Relaxed structures from a DFT study of the (10-15)[1-210] symmetric tilt grain boundary in hcp Hf

They can include metastable forms and reference structures, such as a clean host or a free molecule. Learned potentials proposed many of the starting structures, and made any amorphous part.

One form of the boundary (Hf54), relaxed in r2SCAN:
{"group": "Cmc2_1", "cell": {"a": 3.198, "b": 29.481, "c": 25.824}, "sites": [["Hf", "4a", 0, 0.0041, 0.5868], ["Hf", "4a", 0, 0.0356, 0.4525], ["Hf", "4a", 0, 0.0555, 0.8972], ["Hf", "4a", 0, 0.0568, 0.775], ["Hf", "4a", 0, 0.0809, 0.2393], ["Hf", "4a", 0, 0.0887, 0.6469], ["Hf", "4a", 0, 0.1083, 0.3488], ["Hf", "4a", 0, 0.1388, 0.0512], ["Hf", "4a", 0, 0.1547, 0.7351], ["Hf", "4a", 0, 0.1661, 0.1661], ["Hf", "4a", 0, 0.1818, 0.5244], ["Hf", "4a", 0, 0.2051, 0.8826], ["Hf", "4a", 0, 0.2057, 0.3899], ["Hf", "4a", 0, 0.2344, 0.9843], ["Hf", "4a", 0, 0.2489, 0.6935], ["Hf", "4a", 0, 0.2685, 0.2889], ["Hf", "4a", 0, 0.2722, 0.5842], ["Hf", "4a", 0, 0.3232, 0.1263], ["Hf", "4a", 0, 0.325, 0.7771], ["Hf", "4a", 0, 0.3604, 0.4503], ["Hf", "4a", 0, 0.3707, 0.3335], ["Hf", "4a", 0, 0.3726, 0.9437], ["Hf", "4a", 0, 0.4112, 0.0462], ["Hf", "4a", 0, 0.4194, 0.6296], ["Hf", "4a", 0, 0.4501, 0.5047], ["Hf", "4a", 0, 0.4803, 0.8256], ["Hf", "4a", 0, 0.4986, 0.1964]]}

One form of the boundary (Hf62), relaxed in r2SCAN:
62
Lattice="3.1985 0 0 -1.5992 14.7406 0 0 0 29.7062" pbc="T T T"
Hf 0.8 0.317 0.057
Hf 2.399 7.107 0.699
Hf 0.8 9.75 1.181
Hf 2.399 2.686 1.275
Hf 0.8 4.943 2.517
Hf 0.8 14.519 2.487
Hf -0.8 11.868 2.668
Hf -0.8 8.9 3.622
Hf 0.8 2.137 3.796
Hf 0.8 6.634 4.905
Hf -0.8 13.679 5.051
Hf 0.8 11.028 5.505
Hf 2.399 4.079 5.668
Hf 0.8 1.558 6.735
Hf -0.8 8.435 6.705
Hf 0.8 13.525 7.608
Hf 0.8 5.815 7.77
Hf -0.8 10.933 8.357
Hf 2.399 3.233 8.71
Hf 0.8 8.391 9.511
Hf 0.8 0.604 9.653
Hf 0.8 12.652 10.445
Hf 2.399 5.836 10.522
Hf 0.8 3.215 11.407
Hf -0.8 10.074 11.512
Hf 2.399 0.67 12.276
Hf 0.8 7.516 12.629
Hf -0.8 12.629 13.048
Hf 2.399 4.941 13.447
Hf 0.8 10.103 14.288
Hf 0.8 2.355 14.574
Hf 0.8 14.423 14.91
Hf -0.8 7.634 15.552
Hf 0.8 4.99 16.034
Hf -0.8 12.055 16.128
Hf 0.8 0.222 17.34
Hf 0.8 9.797 17.37
Hf 2.399 2.873 17.521
Hf 2.399 5.841 18.475
Hf 0.8 12.603 18.65
Hf 0.8 8.107 19.758
Hf 2.399 1.062 19.904
Hf 0.8 3.713 20.358
Hf -0.8 10.662 20.521
Hf 2.399 6.306 21.558
Hf 0.8 13.183 21.588
Hf 0.8 1.216 22.462
Hf 0.8 8.926 22.623
Hf 2.399 3.808 23.21
Hf -0.8 11.508 23.563
Hf 0.8 6.35 24.364
Hf 0.8 14.137 24.506
Hf 0.8 2.088 25.298
Hf -0.8 8.905 25.375
Hf 0.8 11.526 26.26
Hf 2.399 4.666 26.365
Hf -0.8 14.07 27.129
Hf 0.8 7.224 27.482
Hf 2.399 2.112 27.901
Hf -0.8 9.799 28.3
Hf 0.8 4.638 29.141
Hf 0.8 12.386 29.427

One form of the boundary (Hf62), relaxed in r2SCAN:
62
Lattice="3.1985 0 0 -1.5992 14.7406 0 0 0 29.6322" pbc="T T T"
Hf 0.8 3.923 0.373
Hf 2.399 1.313 0.658
Hf 0.8 8.418 0.8
Hf -0.8 13.722 2.037
Hf 2.399 5.786 2.179
Hf 0.8 11.034 2.329
Hf 0.8 3.033 3.056
Hf -0.8 8.473 3.603
Hf 2.399 0.595 4.093
Hf -0.8 12.636 4.721
Hf 0.8 5.824 4.773
Hf 2.399 3.206 5.702
Hf 0.8 10.15 5.652
Hf 0.8 0.646 6.712
Hf -0.8 7.578 6.679
Hf 0.8 12.766 7.421
Hf 0.8 4.956 7.717
Hf -0.8 10.144 8.335
Hf 2.399 2.368 8.793
Hf 0.8 7.555 9.38
Hf -0.8 14.527 9.654
Hf 0.8 11.923 10.338
Hf 2.399 4.89 10.446
Hf -0.8 9.245 11.342
Hf 0.8 2.408 11.535
Hf 0.8 6.604 12.394
Hf 0.8 14.445 12.402
Hf -0.8 11.873 12.858
Hf 2.399 4.234 13.743
Hf -0.8 8.416 14.164
Hf 0.8 1.633 14.408
Hf 0.8 10.818 15.189
Hf -0.8 13.428 15.474
Hf 0.8 6.322 15.616
Hf 2.399 1.018 16.853
Hf -0.8 8.955 16.995
Hf 0.8 3.707 17.145
Hf 0.8 11.707 17.872
Hf 2.399 6.267 18.419
Hf -0.8 14.146 18.909
Hf 2.399 2.105 19.537
Hf 0.8 8.917 19.589
Hf 0.8 4.59 20.468
Hf -0.8 11.535 20.518
Hf 2.399 7.162 21.495
Hf 0.8 14.094 21.528
Hf 0.8 1.974 22.237
Hf 0.8 9.785 22.533
Hf 2.399 4.596 23.151
Hf -0.8 12.373 23.609
Hf 0.8 7.185 24.196
Hf 2.399 0.214 24.47
Hf 0.8 2.818 25.154
Hf -0.8 9.851 25.262
Hf 2.399 5.496 26.158
Hf 0.8 12.333 26.351
Hf 0.8 0.296 27.218
Hf 0.8 8.137 27.21
Hf 2.399 2.868 27.674
Hf -0.8 10.507 28.559
Hf 2.399 6.325 28.98
Hf 0.8 13.107 29.224

The cleaved cell (Hf62, net moment 0.5 μB), relaxed in r2SCAN:
62
Lattice="3.1985 0 0 -1.5992 14.7406 0 0 0 42.6322" pbc="T T F"
Hf 2.401 1.509 6.986
Hf 0.802 8.253 7.095
Hf -0.797 13.728 7.812
Hf 2.401 5.787 7.887
Hf 0.802 10.964 8.686
Hf 0.802 3.148 8.92
Hf -0.797 8.372 9.589
Hf 2.401 0.54 9.839
Hf 0.802 5.723 10.504
Hf -0.797 12.668 10.651
Hf 2.401 3.185 11.633
Hf 0.802 10.126 11.667
Hf 0.802 0.595 12.571
Hf -0.797 7.486 12.613
Hf 0.802 12.759 13.406
Hf 0.802 4.908 13.601
Hf -0.797 10.078 14.28
Hf 2.401 2.304 14.639
Hf 0.802 7.48 15.273
Hf -0.797 14.482 15.562
Hf 0.802 11.884 16.271
Hf 2.401 4.824 16.36
Hf -0.797 9.169 17.264
Hf 0.802 2.35 17.426
Hf 0.802 6.542 18.288
Hf 0.802 14.388 18.364
Hf -0.797 11.802 18.773
Hf 2.401 4.174 19.601
Hf -0.797 8.33 20.083
Hf 0.802 1.602 20.315
Hf 0.802 10.74 21.092
Hf -0.797 13.37 21.371
Hf 0.802 6.238 21.54
Hf 2.401 0.966 22.751
Hf -0.797 8.867 22.918
Hf 0.802 3.635 23.07
Hf 0.802 11.626 23.759
Hf 2.401 6.178 24.363
Hf -0.797 14.078 24.765
Hf 2.401 2.057 25.444
Hf 0.802 8.82 25.5
Hf -0.797 11.466 26.38
Hf 0.802 4.525 26.462
Hf 0.802 14.065 27.377
Hf 2.401 7.073 27.487
Hf 0.802 1.958 28.195
Hf 0.802 9.701 28.423
Hf 2.401 4.515 29.182
Hf -0.797 12.321 29.378
Hf 0.802 7.103 30.148
Hf 2.401 0.221 30.254
Hf -0.797 9.744 31.071
Hf 0.802 2.771 31.325
Hf 0.802 12.272 32.068
Hf 2.401 5.338 32.312
Hf 0.802 0.183 32.957
Hf 0.802 8.036 33.157
Hf 2.401 2.751 33.924
Hf -0.797 10.676 34.078
Hf 0.802 5.506 34.864
Hf 0.802 13.245 34.9
Hf -0.797 7.97 35.646

The cleaved cell (Hf62, net moment 1 μB), relaxed in r2SCAN:
62
Lattice="3.1985 0 0 -1.5992 14.7406 0 0 0 42.6322" pbc="T T F"
Hf 2.401 6.717 6.987
Hf 0.802 12.931 7.505
Hf -0.797 10.419 7.652
Hf 0.802 4.159 7.814
Hf 2.401 1.408 8.72
Hf 0.802 8.232 8.996
Hf 2.401 5.679 9.849
Hf -0.797 13.704 9.831
Hf 0.802 11.057 10.355
Hf 0.802 3.109 10.669
Hf -0.797 8.433 11.604
Hf 2.401 0.671 11.808
Hf 0.802 5.82 12.559
Hf -0.797 12.748 12.638
Hf 2.401 3.245 13.492
Hf 0.802 10.192 13.558
Hf 0.802 0.666 14.487
Hf -0.797 7.553 14.538
Hf 0.802 12.801 15.307
Hf 0.802 4.94 15.518
Hf -0.797 10.158 16.212
Hf 2.401 2.373 16.59
Hf 0.802 7.551 17.226
Hf -0.797 14.55 17.488
Hf 0.802 11.947 18.197
Hf 2.401 4.89 18.274
Hf -0.797 9.245 19.19
Hf 0.802 2.413 19.355
Hf 0.802 6.6 20.222
Hf 0.802 14.464 20.25
Hf -0.797 11.887 20.703
Hf 2.401 4.228 21.566
Hf -0.797 8.396 22.005
Hf 0.802 1.639 22.247
Hf 0.802 10.807 23.022
Hf -0.797 13.429 23.315
Hf 0.802 6.301 23.454
Hf 2.401 1.018 24.695
Hf -0.797 8.94 24.83
Hf 0.802 3.696 24.988
Hf 0.802 11.7 25.702
Hf 2.401 6.25 26.263
Hf -0.797 14.14 26.749
Hf 2.401 2.094 27.399
Hf 0.802 8.897 27.423
Hf 0.802 4.578 28.342
Hf -0.797 11.544 28.347
Hf 2.401 7.138 29.328
Hf 0.802 14.125 29.341
Hf 0.802 1.998 30.09
Hf 0.802 9.763 30.321
Hf 2.401 4.595 31.042
Hf -0.797 12.326 31.439
Hf 0.802 7.106 32.065
Hf 2.401 0.18 32.33
Hf -0.797 9.745 33.03
Hf 0.802 2.889 33.149
Hf 0.802 12.345 34.016
Hf 2.401 5.503 34.059
Hf 0.802 0.374 34.874
Hf 0.802 8.032 34.933
Hf 2.401 2.836 35.645
